Relaxed structures: F-43m ZnTe(110) on F-43m ScNiBi(110)

1 cell of ZnTe(110) on 1 of ScNiBi(110), with [1-10] along [1-10]; the film is strained by +1.8% and +1.8% in the plane and −1.1% along its normal. The learned potential PET-MAD placed the film on the substrate, for up to three pairs of terminations. DFT then relaxed up to 6 Å on each side of the interface, with the rest of the substrate held and the rest of the film rigid, and the same atoms of each slab alone.

The interface (11 Bi, 11 Ni, 11 Sc, 9 Te and 9 Zn atoms), relaxed in r2SCAN+rVV10:
51
Lattice="4.3807 0 0 0 6.1952 0 0 0 56" pbc="T T F"
Bi 0.001 3.163 7.302
Sc 4.378 0.108 7.609
Ni 2.191 1.647 7.679
Sc 2.192 3.093 9.626
Ni 0 4.637 9.669
Bi 2.188 6.178 9.707
Sc 0 0.001 11.872
Ni 2.192 1.552 11.877
Bi 0 3.099 11.859
Bi 2.19 0 14.043
Sc 2.19 3.098 14.043
Ni 0 4.646 14.043
Sc 0 0 16.233
Ni 2.19 1.549 16.233
Bi 0 3.098 16.233
Bi 2.19 0 18.424
Sc 2.19 3.098 18.424
Ni 0 4.646 18.424
Sc 0 0 20.614
Ni 2.19 1.549 20.614
Bi 0 3.098 20.614
Bi 2.19 0 22.804
Sc 2.19 3.098 22.804
Ni 0 4.646 22.804
Sc 4.38 0.005 24.98
Ni 2.19 1.549 24.986
Bi 4.38 3.099 24.995
Bi 2.189 6.177 27.143
Sc 2.189 3.084 27.203
Ni 4.38 4.649 27.188
Sc 4.379 0.017 29.299
Ni 2.189 1.492 29.306
Bi 4.38 3.071 29.381
Te 2.188 0.13 31.488
Zn 4.378 4.574 31.628
Zn 2.188 1.62 33.671
Te 4.378 3.124 33.758
Te 2.187 0.043 35.812
Zn 4.378 4.732 35.856
Zn 2.188 1.607 37.956
Te 4.377 3.129 37.956
Te 2.187 0.031 40.084
Zn 4.378 4.705 40.084
Zn 2.188 1.607 42.211
Te 4.377 3.129 42.211
Te 2.187 0.046 44.349
Zn 4.378 4.716 44.315
Te 4.374 3.123 46.442
Zn 2.185 1.6 46.524
Zn 4.371 5.171 48.032
Te 2.183 0.176 48.739

The strained slab of F-43m ZnTe(110) alone (9 Te and 9 Zn atoms), relaxed in r2SCAN+rVV10:
18
Lattice="4.3807 0 0 0 6.1952 0 0 0 30.72" pbc="T T F"
Te 2.182 0.174 6.704
Zn 4.371 5.172 7.413
Zn 2.183 1.6 8.919
Te 4.372 3.123 9.002
Te 2.187 0.047 11.095
Zn 4.379 4.718 11.129
Zn 2.186 1.609 13.233
Te 4.375 3.13 13.233
Te 2.185 0.033 15.36
Zn 4.376 4.706 15.36
Zn 2.186 1.609 17.488
Te 4.375 3.13 17.488
Te 2.185 0.047 19.625
Zn 4.376 4.717 19.591
Te 4.372 3.125 21.718
Zn 2.184 1.601 21.801
Zn 4.37 5.172 23.308
Te 2.181 0.177 24.016
